Relaxed crystal structures

AgNiF3 (Pm-3m), relaxed in PBE:
{"group": "Pm-3m", "cell": {"a": 4.004}, "sites": [["Ag", "1b", 0.5, 0.5, 0.5], ["Ni", "1a", 0, 0, 0], ["F", "3d", 0.5, 0, 0]]}

NaNiF3 (Pnma), relaxed in PBE:
{"group": "Pbnm", "cell": {"a": 5.427, "b": 5.601, "c": 7.776}, "sites": [["Na", "4c", 0.9853, 0.0549, 0.25], ["Ni", "4b", 0, 0.5, 0], ["F", "4c", 0.098, 0.4679, 0.25], ["F", "8d", 0.7004, 0.2964, 0.0512]]}

Ni4O3F2 (P-3m1), relaxed in PBE:
{"group": "P-3m1", "cell": {"a": 3.01, "c": 12.423}, "sites": [["O", "1a", 0, 0, 0], ["Ni", "2d", "1/3", "2/3", 0.0955], ["O", "2d", "2/3", "1/3", 0.1911], ["Ni", "2c", 0, 0, 0.2859], ["F", "2d", "1/3", "2/3", 0.3693]]}

K2NiPtF6 (Fm-3m), relaxed in PBE:
{"group": "Fm-3m", "cell": {"a": 8.448}, "sites": [["K", "8c", 0.25, 0.25, 0.25], ["Ni", "4a", 0, 0, 0], ["Pt", "4b", 0.5, 0.5, 0.5], ["F", "24e", 0.2386, 0, 0]]}

BaNi2F6 (Fm-3m), relaxed in PBE:
{"group": "Fm-3m", "cell": {"a": 8.06}, "sites": [["Ba", "4a", 0, 0, 0], ["Ni", "8c", 0.25, 0.25, 0.25], ["F", "24d", 0, 0.25, 0.25]]}

PbNi2F6 (Fm-3m), relaxed in PBE:
{"group": "Fm-3m", "cell": {"a": 7.978}, "sites": [["Pb", "4a", 0, 0, 0], ["Ni", "8c", 0.25, 0.25, 0.25], ["F", "24d", 0, 0.25, 0.25]]}

K2NiF4 (I4/mmm), relaxed in PBE:
{"group": "I4/mmm", "cell": {"a": 4.071, "c": 13.227}, "sites": [["K", "4e", 0, 0, 0.3551], ["Ni", "2a", 0, 0, 0], ["F", "4c", 0, 0.5, 0], ["F", "4e", 0, 0, 0.1528]]}
